Relaxed structures from a DFT study of the aqueous cleavage of the Si-O bond of Si(CH(CH3)2)(OH)2-OSiH3 (a cluster model of a low-k film or a silane's monolayer) by acid hydrolysis with H3O⁺; 3 further explicit waters

They can include metastable forms and fragments. Learned potentials proposed many of the starting structures.

The reactants' complex (3 C, 21 H, 7 O and 2 Si atoms, charge +1, singlet), relaxed in B3LYP-D4 in a continuum of water:
33
pbc="F F F"
C -1.253 0.795 3.145
C -1.403 -0.31 2.083
C -2.766 -0.23 1.368
Si 0.001 -0.32 0.872
O -0.095 0.983 -0.121
O -0.08 -1.638 -0.152
O 1.442 -0.356 1.636
Si 3.056 -0.682 1.608
O 2.072 1.576 -1.641
O -0.587 -1.264 -2.69
O 1.65 -0.397 -3.514
O -1.9 0.887 -2.216
H -2.075 0.738 3.879
H -1.288 1.797 2.687
H -0.303 0.71 3.696
H -1.342 -1.289 2.595
H -2.893 -1.032 0.624
H -3.589 -0.313 2.096
H -2.884 0.734 0.845
H 0.7 1.239 -0.657
H -0.074 -2.534 0.217
H 3.731 0.211 0.633
H 3.595 -0.44 2.965
H 3.28 -2.094 1.217
H 1.625 -0.013 -4.404
H 2.09 2.484 -1.986
H 2.903 1.475 -1.148
H -1.192 -0.437 -2.599
H -0.389 -1.525 -1.734
H 0.315 -0.923 -3.079
H 1.864 0.352 -2.904
H -2.818 0.752 -1.934
H -1.392 1.064 -1.389

The products' complex (3 C, 21 H, 7 O and 2 Si atoms, charge +1, singlet), relaxed in B3LYP-D4 in a continuum of water:
33
pbc="F F F"
C 2.989 -1.947 0.753
C 1.467 -2.175 0.816
C 1.064 -3.513 0.167
Si 0.522 -0.753 0.087
O -1.108 -0.852 0.334
O 0.964 0.712 0.714
O -0.82 2.696 0.874
Si -1.808 2.682 2.217
O -1.662 2.506 -1.584
O 0.401 1.761 -2.886
O -2.917 0.298 -1.389
O 0.714 -0.613 -1.546
H 3.343 -1.894 -0.29
H 3.523 -2.779 1.241
H 3.291 -1.015 1.259
H 1.166 -2.204 1.881
H 1.597 -4.349 0.649
H 1.324 -3.531 -0.905
H -0.016 -3.708 0.254
H -1.451 -0.938 1.237
H 1.901 0.948 0.795
H -2.907 3.627 1.923
H -1.055 3.122 3.416
H -2.345 1.318 2.45
H -1.353 2.667 -0.633
H -2.229 1.641 -1.536
H -0.817 2.264 -2.128
H 1.179 2.324 -2.745
H 0.61 0.902 -2.444
H -2.342 -0.18 -0.744
H -3.786 0.373 -0.963
H -0.097 2.013 0.837
H 0.657 -1.401 -2.109

An intermediate (3 C, 21 H, 7 O and 2 Si atoms, charge +1, singlet), relaxed in B3LYP-D4 in a continuum of water:
33
pbc="F F F"
C 0.935 0.864 1.459
C -0.522 0.481 1.142
C -1.386 1.729 0.894
Si -0.615 -0.772 -0.251
O 0.794 -1.46 -0.822
O -2.068 -1.334 -0.806
O -0.621 0.402 -1.653
Si -1.867 0.62 -2.787
O 0.75 -2.279 3.316
O 1.316 1.853 -2.061
O 3.065 -0.085 -1.628
O -0.711 -2.272 1.137
H 1.557 -0.014 1.692
H 0.973 1.543 2.328
H 1.405 1.386 0.611
H -0.935 -0.027 2.029
H -1.411 2.358 1.799
H -2.426 1.471 0.639
H -0.983 2.345 0.075
H 1.146 -2.198 -0.303
H -2.556 -1.973 -0.269
H -1.375 1.73 -3.631
H -3.115 1.013 -2.106
H -2.039 -0.599 -3.599
H -0.135 -2.245 1.965
H 0.275 -1.877 4.061
H 1.552 -1.74 3.216
H 1.377 2.566 -1.405
H 2.099 1.252 -1.896
H 2.317 -0.639 -1.305
H 3.648 0.028 -0.861
H 0.243 1.061 -1.792
H -0.687 -3.188 0.812
